Relaxed structures from a DFT study of S on C's site at the C core of the basal 30° Shockley partial in SiC (P63mc)

They can include metastable forms and reference structures, such as a clean host or a free molecule. Learned potentials proposed many of the starting structures, and made any amorphous part.

The defect in the dipole's cell (C447SSi448), relaxed in r2SCAN:
896
Lattice="19.1785 -20.1684 -0.681 18.2296 20.1684 0.7312 0 0 12.3107" pbc="T T T"
Si 12.05 0.357 0.041
Si 20.825 -2.199 0.13
C 15.417 -0.332 0.066
C 17.262 -17.957 0.193
Si 20.823 -17.33 0.197
C 20.902 -5.354 0.241
Si 19.111 -4.73 0.226
C 19.06 -2.835 0.154
C 24.436 -2.8 0.184
Si 15.503 -2.223 0.182
Si 26.211 -2.137 0.196
C 15.548 -15.435 0.286
C 20.879 -15.44 0.251
Si 19.106 -14.808 0.261
C 19.137 -12.912 0.291
C 24.493 -12.916 0.315
Si 15.583 -12.289 0.324
Si 20.922 -12.287 0.292
C 15.593 -10.405 0.323
C 20.932 -10.397 0.302
Si 17.37 -9.773 0.302
Si 22.714 -9.761 0.324
C 17.365 -7.88 0.283
C 22.708 -7.86 0.317
Si 15.586 -7.263 0.298
Si 20.921 -7.244 0.283
C 15.568 -5.378 0.268
Si 13.789 -4.761 0.307
Si 24.476 -4.696 0.278
C 13.75 -2.868 0.26
C 13.804 -12.904 0.364
C 10.257 -10.39 0.428
C 26.287 -10.402 0.385
Si 12.037 -9.775 0.375
C 12.035 -7.891 0.356
Si 10.256 -7.283 0.416
Si 26.286 -7.212 0.392
C 10.255 -5.399 0.429
C 26.283 -5.3 0.359
Si 28.071 -9.769 0.451
C 28.067 -7.857 0.477
Si 8.463 -4.805 0.51
Si 29.895 -4.7 0.544
Si 10.253 -2.54 0.456
C 31.672 -5.352 0.597
C 8.465 -2.918 0.567
C 29.939 -2.802 0.604
C 3.215 -2.843 0.668
Si 4.993 -2.218 0.654
Si 31.751 -2.192 0.691
C 5.064 -0.321 0.745
Si 8.354 0.37 0.723
S 10.261 -0.433 0.837
C 31.876 -0.298 0.838
Si 3.311 0.315 0.774
Si 35.412 0.321 0.84
Si 30.14 0.344 0.911
C 3.412 2.206 0.876
Si 6.996 2.839 0.946
C 8.78 2.173 0.998
C 30.2 2.242 1.026
Si 33.734 2.845 0.963
C 7.068 4.715 0.999
Si 5.284 5.355 0.967
Si 7.108 7.863 1.041
Si 28.479 2.972 1.142
Si 10.695 5.295 1.123
Si 32.014 5.374 1.07
C 10.689 7.21 1.124
C 28.489 4.828 1.164
Si 26.71 5.422 1.241
C 26.708 7.299 1.233
Si 12.473 7.852 1.205
Si 28.487 7.905 1.173
C 12.464 9.752 1.216
Si 24.926 10.401 1.229
C 24.929 12.283 1.225
Si 12.472 12.922 1.248
C 25.001 2.253 1.315
C 12.5 4.687 1.257
C 23.184 4.754 1.321
Si 16.081 5.35 1.325
Si 21.407 5.374 1.341
C 16.054 7.246 1.282
C 21.385 7.266 1.309
Si 17.829 7.876 1.303
Si 23.154 7.898 1.285
C 17.818 9.765 1.293
C 23.15 9.778 1.267
Si 14.248 10.389 1.261
Si 19.597 10.4 1.293
C 14.252 12.29 1.283
C 19.602 12.293 1.302
Si 17.826 12.915 1.31
Si 23.158 12.91 1.272
C 17.85 14.804 1.341
C 23.173 14.795 1.303
Si 16.078 15.437 1.34
Si 21.407 15.433 1.34
Si 25.078 0.353 1.436
C 14.356 2.185 1.418
C 19.715 2.216 1.425
Si 12.534 2.796 1.36
Si 17.927 2.837 1.423
Si 23.227 2.866 1.37
C 17.87 4.726 1.356
C 16.127 17.333 1.402
Si 17.916 17.964 1.42
C 23.349 -0.297 1.524
Si 19.819 0.321 1.53
C 17.992 19.859 1.498
C 18.073 -0.322 1.568
Si 14.534 0.289 1.609
C 19.921 -17.958 1.723
Si 18.158 -17.328 1.741
C 16.404 -2.849 1.724
C 21.737 -2.823 1.692
Si 18.161 -2.211 1.68
Si 23.506 -2.181 1.687
C 12.792 -0.362 1.692
C 18.209 -15.438 1.795
Si 16.441 -14.805 1.825
Si 21.78 -14.809 1.801
C 21.813 -12.911 1.83
Si 18.249 -12.29 1.835
C 18.26 -10.402 1.839
Si 20.039 -9.767 1.838
C 14.706 -7.892 1.847
C 20.034 -7.872 1.824
Si 18.252 -7.254 1.815
C 18.232 -5.366 1.778
C 23.585 -5.335 1.819
Si 16.449 -4.742 1.789
Si 21.787 -4.718 1.774
C 27.208 -2.722 1.816
Si 12.874 -2.257 1.809
C 16.468 -12.913 1.855
Si 12.923 -12.276 1.914
Si 23.601 -12.289 1.853
C 12.929 -10.399 1.906
C 23.608 -10.393 1.87
Si 14.707 -9.778 1.867
Si 25.393 -9.759 1.915
C 25.389 -7.848 1.92
Si 12.928 -7.285 1.885
Si 23.6 -7.23 1.861
C 12.923 -5.411 1.869
Si 27.192 -4.655 1.904
Si 9.365 -9.775 1.975
C 9.363 -7.898 1.962
Si 7.587 -7.282 2.028
Si 28.966 -7.225 2.034
Si 11.151 -4.822 1.98
C 11.133 -2.944 2.011
C 7.59 -5.406 2.057
C 28.976 -5.319 2.051
Si 5.828 -4.752 2.114
Si 7.626 -2.253 2.148
Si 29.051 -2.16 2.144
Si 32.579 -4.723 2.16
C 5.855 -2.859 2.175
C 32.629 -2.826 2.229
Si 2.341 -2.207 2.22
Si 34.426 -2.202 2.268
C 2.409 -0.312 2.296
C 7.677 -0.349 2.279
Si 0.656 0.32 2.318
Si 5.929 0.302 2.325
Si 27.636 0.551 2.348
C 34.513 -0.306 2.367
Si 32.757 0.329 2.403
Si 4.316 2.834 2.438
C 29.273 -0.294 2.455
C 6.089 2.192 2.454
C 32.84 2.219 2.497
C 4.379 4.724 2.491
Si 9.766 2.734 2.631
Si 31.089 2.861 2.567
C 9.785 4.648 2.627
C 31.122 4.75 2.615
Si 7.993 5.316 2.564
C 8.005 7.225 2.587
C 27.62 2.37 2.705
Si 29.368 5.419 2.695
C 29.376 7.296 2.704
Si 9.792 7.849 2.654
C 9.787 9.754 2.68
Si 11.569 10.392 2.745
Si 25.853 2.919 2.825
C 25.828 4.792 2.798
Si 13.399 5.33 2.799
Si 24.055 5.398 2.844
C 13.376 7.231 2.759
C 18.723 7.256 2.849
C 24.043 7.283 2.821
Si 15.156 7.866 2.809
Si 20.495 7.885 2.846
Si 25.817 7.904 2.778
C 15.144 9.759 2.806
C 20.486 9.771 2.83
C 25.815 9.779 2.76
Si 16.926 10.394 2.829
Si 22.262 10.404 2.811
C 11.569 12.299 2.772
C 16.931 12.291 2.844
C 22.267 12.292 2.814
Si 15.152 12.914 2.831
Si 20.494 12.915 2.841
C 11.601 2.126 2.879
C 22.363 2.231 2.928
Si 15.25 2.824 2.947
Si 20.584 2.849 2.95
C 15.196 4.714 2.864
C 20.531 4.737 2.892
Si 18.749 5.362 2.887
C 15.176 14.807 2.863
C 20.514 14.802 2.873
Si 18.746 15.436 2.89
C 18.789 17.33 2.948
C 26.057 -0.247 2.99
Si 22.455 0.336 3.044
C 17.051 2.206 2.972
C 15.452 -0.339 3.14
C 20.711 -0.311 3.089
Si 17.183 0.311 3.092
C 19.061 -2.836 3.234
Si 20.824 -2.199 3.21
C 17.262 -17.956 3.27
Si 20.82 -17.329 3.276
C 20.878 -15.439 3.329
Si 19.105 -14.807 3.339
C 15.578 -5.383 3.345
C 20.902 -5.354 3.32
Si 19.112 -4.73 3.305
C 13.772 -2.879 3.334
C 24.452 -2.788 3.26
Si 15.518 -2.228 3.259
Si 26.239 -2.118 3.28
Si 11.8 0.237 3.262
C 15.548 -15.434 3.363
C 13.805 -12.905 3.442
C 19.137 -12.912 3.37
C 24.496 -12.921 3.393
Si 15.584 -12.29 3.402
Si 20.921 -12.288 3.371
C 15.595 -10.408 3.401
C 20.931 -10.397 3.381
Si 17.371 -9.774 3.379
Si 22.713 -9.762 3.403
C 12.036 -7.901 3.434
C 17.369 -7.883 3.36
C 22.708 -7.862 3.396
Si 15.591 -7.268 3.376
Si 20.921 -7.245 3.362
C 26.285 -5.3 3.435
Si 13.801 -4.771 3.386
Si 24.482 -4.69 3.355
C 10.256 -10.391 3.506
C 26.287 -10.403 3.463
Si 12.038 -9.78 3.453
Si 28.071 -9.769 3.529
Si 10.251 -7.303 3.495
Si 26.286 -7.212 3.469
C 10.247 -5.44 3.508
C 28.068 -7.856 3.554
Si 8.477 -4.795 3.592
Si 29.893 -4.701 3.626
Si 10.239 -2.337 3.612
C 31.671 -5.352 3.676
C 8.473 -2.915 3.652
C 3.207 -2.845 3.745
C 29.935 -2.804 3.694
Si 4.981 -2.22 3.735
Si 31.746 -2.188 3.775
C 5.031 -0.325 3.828
C 31.857 -0.294 3.934
Si 3.292 0.316 3.853
Si 8.575 0.262 3.875
Si 35.413 0.321 3.916
Si 30.1 0.352 4.006
C 3.407 2.207 3.956
Si 7.02 2.805 4.031
Si 33.733 2.846 4.04
Si 5.291 5.347 4.046
C 10.216 -0.516 4.147
C 8.8 2.137 4.092
C 30.203 2.24 4.11
C 7.075 4.697 4.079
Si 32.015 5.374 4.147
Si 7.109 7.862 4.121
Si 28.474 2.928 4.229
C 28.485 4.803 4.245
Si 10.699 5.295 4.199
C 10.691 7.21 4.2
C 12.503 4.683 4.323
Si 26.712 5.416 4.319
C 26.708 7.295 4.31
Si 12.473 7.852 4.282
Si 28.486 7.905 4.251
C 12.465 9.753 4.293
C 23.149 9.777 4.345
Si 14.249 10.389 4.339
Si 24.926 10.399 4.308
C 24.927 12.281 4.305
Si 12.472 12.922 4.326
Si 23.156 12.909 4.35
C 25.001 2.262 4.389
Si 12.539 2.787 4.416
Si 23.228 2.867 4.446
C 17.87 4.726 4.434
C 23.184 4.755 4.399
Si 16.081 5.349 4.402
Si 21.407 5.374 4.419
C 16.054 7.246 4.359
C 21.385 7.266 4.387
Si 17.829 7.876 4.381
Si 23.154 7.897 4.362
C 17.818 9.765 4.37
Si 19.597 10.399 4.371
C 14.253 12.29 4.36
C 19.602 12.292 4.379
Si 17.826 12.915 4.388
C 17.85 14.804 4.419
C 23.169 14.792 4.381
Si 16.078 15.437 4.418
Si 21.404 15.431 4.418
Si 25.117 0.37 4.497
C 14.364 2.187 4.486
C 19.715 2.216 4.504
Si 17.926 2.837 4.502
C 16.127 17.332 4.479
Si 17.915 17.964 4.497
C 23.369 -0.288 4.586
Si 19.817 0.321 4.613
C 17.991 19.859 4.575
C 12.858 -0.374 4.723
C 18.071 -0.321 4.653
Si 14.552 0.292 4.651
C 19.919 -17.958 4.801
Si 18.157 -17.328 4.819
C 16.406 -2.849 4.807
C 21.74 -2.82 4.768
Si 18.161 -2.211 4.761
Si 23.511 -2.174 4.761
C 18.208 -15.439 4.873
Si 16.441 -14.805 4.903
Si 21.782 -14.809 4.878
C 16.468 -12.913 4.934
C 21.814 -12.912 4.908
Si 18.249 -12.29 4.914
Si 23.603 -12.293 4.931
C 18.26 -10.402 4.918
C 23.609 -10.396 4.948
Si 14.709 -9.781 4.945
Si 20.039 -9.768 4.917
C 14.71 -7.898 4.924
C 20.034 -7.873 4.902
Si 18.252 -7.255 4.894
Si 23.6 -7.23 4.937
C 12.935 -5.427 4.943
C 18.233 -5.367 4.857
C 23.587 -5.335 4.893
Si 16.45 -4.743 4.869
Si 21.789 -4.717 4.851
C 27.199 -2.732 4.897
Si 12.885 -2.269 4.875
Si 12.923 -12.276 4.992
C 12.93 -10.4 4.985
Si 25.394 -9.76 4.992
C 9.361 -7.902 5.045
C 25.39 -7.848 4.998
Si 12.934 -7.293 4.961
Si 11.16 -4.848 5.026
Si 27.19 -4.659 4.982
C 11.176 -3.019 5.028
Si 9.364 -9.777 5.056
Si 7.588 -7.278 5.106
Si 28.965 -7.226 5.112
C 7.591 -5.404 5.132
C 28.974 -5.323 5.13
Si 5.827 -4.754 5.19
Si 32.581 -4.725 5.237
Si 7.603 -2.247 5.217
Si 29.022 -2.149 5.223
C 5.84 -2.867 5.251
C 32.634 -2.829 5.304
Si 2.339 -2.208 5.3
Si 34.429 -2.202 5.345
C 7.607 -0.357 5.326
C 2.404 -0.312 5.379
C 34.521 -0.307 5.442
Si 0.652 0.319 5.399
Si 5.915 0.302 5.388
C 29.161 -0.263 5.516
Si 32.769 0.33 5.472
C 6.089 2.188 5.532
Si 4.321 2.833 5.516
C 32.844 2.22 5.574
Si 31.093 2.863 5.641
C 4.381 4.722 5.569
Si 8.001 5.308 5.64
Si 9.798 2.731 5.694
C 9.796 4.648 5.704
C 31.124 4.752 5.692
C 8.007 7.221 5.664
Si 9.792 7.848 5.731
C 27.592 2.373 5.779
Si 29.37 5.421 5.764
C 13.376 7.23 5.835
C 29.376 7.297 5.779
C 9.787 9.754 5.757
C 25.814 9.777 5.838
Si 11.569 10.391 5.823
C 10.249 -0.524 5.907
C 11.643 2.15 5.945
Si 25.839 2.929 5.9
C 15.194 4.713 5.942
C 25.822 4.799 5.878
Si 13.397 5.327 5.873
Si 24.052 5.401 5.922
C 18.723 7.256 5.927
C 24.041 7.285 5.899
Si 15.155 7.865 5.886
Si 20.495 7.885 5.924
Si 25.817 7.903 5.855
C 15.144 9.758 5.884
C 20.486 9.771 5.908
Si 16.925 10.394 5.907
Si 22.262 10.403 5.889
C 11.569 12.299 5.85
C 16.931 12.29 5.921
C 22.267 12.292 5.892
Si 15.152 12.914 5.909
Si 20.494 12.915 5.92
C 15.177 14.806 5.941
C 25.951 -0.285 6.046
C 22.366 2.23 6.006
Si 15.246 2.823 6.021
Si 20.585 2.848 6.028
C 20.532 4.737 5.97
Si 18.749 5.362 5.965
C 20.513 14.802 5.952
Si 18.745 15.436 5.968
C 18.787 17.33 6.027
Si 22.466 0.336 6.114
Si 27.591 0.555 6.142
C 17.047 2.206 6.05
C 15.428 -0.333 6.22
C 20.719 -0.311 6.166
Si 11.884 0.255 6.181
Si 17.167 0.311 6.175
C 17.261 -17.957 6.35
C 19.063 -2.835 6.313
C 24.436 -2.8 6.34
Si 15.509 -2.222 6.338
Si 20.827 -2.199 6.288
Si 20.823 -17.33 6.353
C 15.547 -15.435 6.442
C 20.879 -15.44 6.407
Si 19.107 -14.807 6.417
C 19.138 -12.913 6.447
Si 20.922 -12.289 6.448
C 17.367 -7.882 6.439
Si 20.922 -7.244 6.439
C 15.574 -5.381 6.423
C 20.903 -5.354 6.397
Si 19.113 -4.73 6.384
Si 24.476 -4.696 6.433
C 13.765 -2.873 6.416
Si 26.211 -2.137 6.352
C 13.804 -12.904 6.521
C 24.5 -12.927 6.47
Si 15.583 -12.29 6.481
C 15.594 -10.406 6.481
C 20.932 -10.398 6.459
C 26.288 -10.404 6.54
Si 12.038 -9.778 6.532
Si 17.37 -9.774 6.458
Si 22.714 -9.762 6.48
C 12.036 -7.898 6.512
C 22.709 -7.861 6.473
Si 15.588 -7.265 6.453
Si 26.286 -7.212 6.548
C 26.283 -5.3 6.514
Si 13.795 -4.763 6.462
Si 10.264 -2.325 6.507
C 10.257 -10.392 6.586
Si 28.071 -9.769 6.606
C 28.067 -7.857 6.633
Si 10.253 -7.293 6.573
C 10.25 -5.429 6.576
Si 8.484 -4.782 6.66
Si 29.895 -4.7 6.699
C 8.49 -2.903 6.705
C 31.672 -5.352 6.753
C 3.208 -2.845 6.824
C 29.939 -2.802 6.759
Si 4.984 -2.219 6.812
Si 31.751 -2.192 6.846
Si 8.67 0.228 6.799
C 5.032 -0.325 6.903
Si 3.298 0.315 6.933
C 31.877 -0.298 6.993
Si 35.411 0.321 6.997
C 3.41 2.206 7.033
Si 30.14 0.344 7.066
Si 7.046 2.782 7.1
Si 33.733 2.845 7.118
Si 5.3 5.338 7.122
C 8.845 2.109 7.153
C 30.2 2.242 7.181
C 7.087 4.683 7.154
Si 32.014 5.374 7.226
Si 7.111 7.859 7.197
Si 28.479 2.972 7.298
C 28.489 4.828 7.319
Si 10.7 5.296 7.277
C 10.69 7.212 7.279
Si 28.487 7.904 7.33
C 12.504 4.691 7.403
Si 26.71 5.421 7.397
C 16.054 7.246 7.437
C 26.708 7.298 7.388
Si 12.473 7.852 7.359
Si 23.154 7.898 7.44
C 12.465 9.753 7.37
C 17.818 9.765 7.448
C 23.149 9.778 7.423
Si 14.249 10.389 7.417
Si 19.596 10.399 7.449
Si 24.926 10.4 7.386
C 14.253 12.29 7.438
C 24.928 12.282 7.383
Si 12.472 12.922 7.404
Si 23.157 12.91 7.428
C 25.001 2.253 7.471
Si 12.539 2.795 7.492
Si 23.227 2.866 7.526
C 17.869 4.726 7.511
C 23.184 4.754 7.477
Si 16.08 5.349 7.479
Si 21.406 5.374 7.497
C 21.385 7.266 7.465
Si 17.829 7.876 7.459
C 19.602 12.292 7.458
Si 17.826 12.915 7.466
C 17.849 14.804 7.498
C 23.171 14.792 7.46
Si 16.078 15.437 7.496
Si 21.406 15.431 7.496
Si 25.079 0.353 7.592
C 14.358 2.192 7.564
C 19.713 2.216 7.581
Si 17.925 2.837 7.578
C 16.126 17.333 7.558
Si 17.914 17.963 7.577
C 18.069 -0.322 7.727
C 23.35 -0.297 7.681
Si 14.488 0.295 7.722
Si 19.816 0.32 7.688
C 17.989 19.859 7.657
C 21.737 -2.823 7.849
Si 18.158 -2.211 7.839
Si 23.507 -2.181 7.844
C 12.742 -0.352 7.785
C 19.921 -17.958 7.878
Si 18.158 -17.328 7.896
C 18.231 -5.366 7.934
Si 16.447 -4.74 7.945
Si 21.787 -4.718 7.93
C 16.401 -2.847 7.884
Si 12.846 -2.238 7.939
C 18.209 -15.439 7.95
Si 16.441 -14.805 7.981
Si 21.786 -14.812 7.954
C 16.468 -12.913 8.011
C 21.815 -12.914 7.985
Si 18.249 -12.289 7.991
Si 23.604 -12.294 8.007
C 18.26 -10.402 7.996
C 23.609 -10.396 8.025
Si 14.705 -9.775 8.022
Si 20.039 -9.767 7.994
C 14.701 -7.887 8.001
C 20.033 -7.872 7.98
Si 12.922 -7.274 8.037
Si 18.251 -7.253 7.971
Si 23.6 -7.23 8.016
C 12.912 -5.397 8.018
C 23.586 -5.335 7.974
C 27.208 -2.722 7.971
Si 12.923 -12.275 8.071
C 12.928 -10.398 8.063
Si 9.365 -9.773 8.133
Si 25.394 -9.76 8.069
C 9.363 -7.896 8.122
C 25.389 -7.848 8.076
Si 11.137 -4.777 8.084
Si 27.192 -4.655 8.059
C 11.113 -2.899 8.073
Si 7.59 -7.272 8.181
Si 28.966 -7.225 8.189
C 7.597 -5.397 8.207
C 28.976 -5.319 8.207
Si 5.835 -4.748 8.264
Si 32.579 -4.723 8.316
C 5.862 -2.859 8.322
Si 7.643 -2.239 8.278
Si 29.051 -2.16 8.3
C 32.628 -2.826 8.384
Si 2.341 -2.208 8.377
Si 34.426 -2.202 8.424
C 7.714 -0.355 8.351
Si 5.976 0.292 8.428
C 2.406 -0.313 8.456
C 34.513 -0.307 8.524
Si 0.655 0.319 8.476
Si 27.636 0.551 8.503
C 29.273 -0.294 8.611
Si 32.756 0.329 8.559
C 6.106 2.181 8.603
Si 4.332 2.825 8.588
C 4.386 4.717 8.645
C 32.84 2.219 8.653
Si 31.089 2.861 8.723
Si 8.002 5.307 8.715
C 8.007 7.221 8.741
Si 9.796 2.72 8.768
C 9.794 4.646 8.78
C 31.122 4.75 8.771
Si 9.792 7.848 8.808
C 9.787 9.754 8.835
C 27.62 2.37 8.861
Si 13.398 5.332 8.949
Si 29.368 5.419 8.851
C 13.376 7.233 8.914
C 29.376 7.296 8.86
Si 25.818 7.905 8.933
C 25.816 9.779 8.916
Si 11.569 10.391 8.9
C 11.569 12.299 8.928
C 11.638 2.166 9.026
Si 25.853 2.919 8.98
C 15.194 4.714 9.019
C 20.53 4.737 9.047
C 25.828 4.792 8.954
Si 18.748 5.361 9.043
Si 24.055 5.398 9
C 18.722 7.256 9.004
C 24.044 7.283 8.977
Si 15.155 7.866 8.964
Si 20.494 7.885 9.001
C 15.144 9.759 8.962
C 20.486 9.771 8.986
Si 16.925 10.394 8.985
Si 22.262 10.404 8.967
C 16.931 12.291 8.999
C 22.267 12.292 8.97
Si 15.152 12.914 8.987
Si 20.494 12.915 8.997
C 15.176 14.806 9.019
C 20.514 14.802 9.03
Si 18.746 15.436 9.046
C 26.058 -0.247 9.146
C 17.046 2.206 9.127
C 22.361 2.23 9.084
Si 15.247 2.823 9.096
Si 20.582 2.848 9.106
C 18.789 17.33 9.105
C 20.709 -0.312 9.245
Si 17.159 0.31 9.241
Si 22.453 0.336 9.2
C 15.411 -0.335 9.278
Si 11.795 0.272 9.293
C 17.262 -17.957 9.426
Si 20.825 -17.331 9.429
C 19.059 -2.835 9.391
C 24.453 -2.788 9.416
Si 15.495 -2.223 9.409
Si 20.822 -2.199 9.366
Si 26.239 -2.118 9.436
C 15.548 -15.434 9.519
C 20.881 -15.441 9.483
Si 19.107 -14.808 9.494
C 19.138 -12.913 9.524
C 24.497 -12.923 9.549
Si 20.922 -12.289 9.525
C 20.932 -10.397 9.536
Si 17.369 -9.772 9.535
C 17.364 -7.879 9.516
Si 15.585 -7.261 9.53
Si 20.921 -7.244 9.517
C 15.566 -5.375 9.5
C 20.901 -5.354 9.475
Si 13.786 -4.754 9.533
Si 19.11 -4.73 9.461
Si 24.483 -4.69 9.51
C 13.741 -2.861 9.485
C 13.805 -12.904 9.598
Si 15.583 -12.288 9.558
C 15.593 -10.404 9.557
C 26.287 -10.403 9.618
Si 12.037 -9.773 9.608
Si 22.714 -9.762 9.556
C 12.035 -7.89 9.589
C 22.707 -7.862 9.55
Si 10.256 -7.278 9.644
Si 26.287 -7.212 9.624
C 10.254 -5.404 9.646
C 26.285 -5.3 9.59
Si 10.236 -2.253 9.638
C 10.234 -0.474 9.59
C 10.257 -10.388 9.663
Si 28.071 -9.769 9.684
C 28.068 -7.857 9.71
Si 8.482 -4.772 9.738
C 31.671 -5.352 9.831
Si 29.893 -4.701 9.782
C 8.482 -2.899 9.795
C 29.934 -2.804 9.849
C 3.217 -2.843 9.9
Si 4.997 -2.22 9.881
Si 31.745 -2.188 9.931
Si 8.663 0.253 9.92
C 5.064 -0.326 9.958
Si 3.313 0.313 9.999
C 31.856 -0.294 10.09
Si 35.414 0.321 10.073
C 3.416 2.204 10.106
Si 30.1 0.352 10.162
C 8.82 2.136 10.234
Si 7.037 2.797 10.173
Si 33.734 2.846 10.195
C 7.08 4.693 10.232
Si 5.296 5.343 10.199
C 30.203 2.24 10.266
Si 32.015 5.375 10.303
Si 7.11 7.861 10.273
Si 28.474 2.929 10.385
C 28.485 4.804 10.401
Si 10.698 5.295 10.35
C 10.69 7.211 10.357
Si 12.473 7.851 10.438
Si 28.487 7.908 10.407
C 12.465 9.752 10.449
C 25.001 2.262 10.545
C 12.506 4.696 10.483
Si 26.712 5.416 10.474
C 16.053 7.245 10.515
C 21.385 7.266 10.542
C 26.709 7.296 10.466
Si 17.829 7.876 10.537
Si 23.154 7.898 10.517
C 17.818 9.765 10.526
C 23.15 9.778 10.5
Si 14.248 10.389 10.494
Si 19.596 10.399 10.527
Si 24.927 10.402 10.462
C 14.252 12.29 10.516
C 19.602 12.293 10.535
C 24.929 12.284 10.458
Si 12.472 12.921 10.482
Si 17.826 12.915 10.543
Si 23.158 12.912 10.505
C 23.174 14.795 10.535
C 14.364 2.192 10.644
Si 12.546 2.808 10.554
Si 23.228 2.867 10.601
C 17.868 4.726 10.589
C 23.184 4.755 10.554
Si 16.079 5.348 10.557
Si 21.407 5.374 10.574
C 17.85 14.804 10.575
Si 16.079 15.437 10.573
Si 21.408 15.433 10.572
C 16.128 17.332 10.635
C 23.369 -0.289 10.741
Si 25.117 0.37 10.652
C 19.711 2.216 10.659
Si 17.923 2.836 10.656
Si 17.916 17.964 10.653
C 17.992 19.859 10.734
C 18.057 -0.321 10.802
Si 14.534 0.298 10.801
Si 19.809 0.32 10.765
C 21.74 -2.82 10.923
Si 18.153 -2.21 10.914
Si 23.511 -2.174 10.915
C 12.808 -0.358 10.858
C 19.923 -17.959 10.955
Si 18.159 -17.329 10.974
C 18.21 -15.439 11.028
Si 21.782 -14.81 11.032
Si 18.249 -7.253 11.048
C 18.228 -5.365 11.011
C 23.586 -5.335 11.048
Si 16.443 -4.739 11.022
Si 21.789 -4.717 11.006
C 16.393 -2.845 10.958
Si 12.862 -2.246 11.031
Si 16.441 -14.805 11.058
C 16.468 -12.913 11.088
C 21.814 -12.912 11.062
Si 12.923 -12.274 11.147
Si 18.249 -12.289 11.068
Si 23.602 -12.289 11.084
C 12.928 -10.396 11.14
C 18.26 -10.401 11.073
C 23.609 -10.394 11.102
Si 14.706 -9.775 11.1
Si 20.039 -9.767 11.071
Si 25.394 -9.759 11.147
C 14.703 -7.888 11.079
C 20.032 -7.872 11.057
Si 12.925 -7.277 11.114
Si 23.6 -7.23 11.092
C 12.918 -5.4 11.097
Si 27.19 -4.659 11.137
C 27.199 -2.732 11.052
Si 9.367 -9.768 11.21
C 9.367 -7.887 11.197
C 25.39 -7.847 11.153
Si 11.146 -4.801 11.165
C 11.123 -2.923 11.175
Si 7.588 -7.276 11.257
Si 28.965 -7.227 11.267
C 7.593 -5.401 11.282
C 28.974 -5.323 11.285
Si 5.831 -4.749 11.342
Si 32.581 -4.725 11.393
C 5.858 -2.858 11.406
Si 7.63 -2.243 11.355
Si 29.022 -2.148 11.379
C 7.674 -0.344 11.449
C 32.634 -2.829 11.46
Si 2.346 -2.208 11.453
Si 34.429 -2.202 11.5
C 2.421 -0.312 11.53
Si 5.937 0.3 11.509
C 34.521 -0.307 11.598
Si 0.661 0.319 11.552
Si 32.769 0.33 11.628
C 29.161 -0.263 11.671
C 6.094 2.191 11.68
C 32.844 2.22 11.73
Si 4.321 2.832 11.665
C 4.381 4.723 11.722
Si 9.771 2.733 11.831
Si 31.093 2.863 11.796
C 31.124 4.752 11.847
Si 7.996 5.314 11.791
C 8.006 7.224 11.819
C 27.591 2.373 11.934
C 9.793 4.647 11.86
Si 29.37 5.422 11.919
C 29.377 7.298 11.934
Si 9.792 7.849 11.886
C 9.787 9.754 11.913
C 25.822 4.799 12.033
Si 13.396 5.328 12.032
C 13.375 7.23 11.994
Si 15.155 7.865 12.043
Si 25.818 7.906 12.01
C 15.144 9.758 12.039
C 25.817 9.782 11.993
Si 11.569 10.391 11.978
Si 22.262 10.404 12.044
C 11.569 12.299 12.005
C 22.268 12.293 12.047
C 11.642 2.172 12.101
Si 25.839 2.93 12.055
C 15.193 4.713 12.1
C 20.531 4.737 12.124
Si 18.749 5.361 12.12
Si 24.052 5.402 12.077
C 18.723 7.256 12.082
C 24.043 7.286 12.054
Si 20.495 7.885 12.079
C 20.487 9.772 12.064
Si 16.925 10.394 12.062
C 16.931 12.29 12.077
Si 15.152 12.914 12.064
Si 20.495 12.916 12.074
C 15.177 14.806 12.096
C 20.516 14.803 12.106
Si 18.747 15.436 12.123
C 25.951 -0.285 12.201
C 17.045 2.206 12.208
C 22.365 2.23 12.161
Si 15.246 2.823 12.18
Si 20.585 2.848 12.182
C 18.792 17.331 12.182
C 20.717 -0.311 12.317
Si 17.164 0.31 12.329
Si 22.465 0.336 12.267
Si 27.591 0.555 12.297
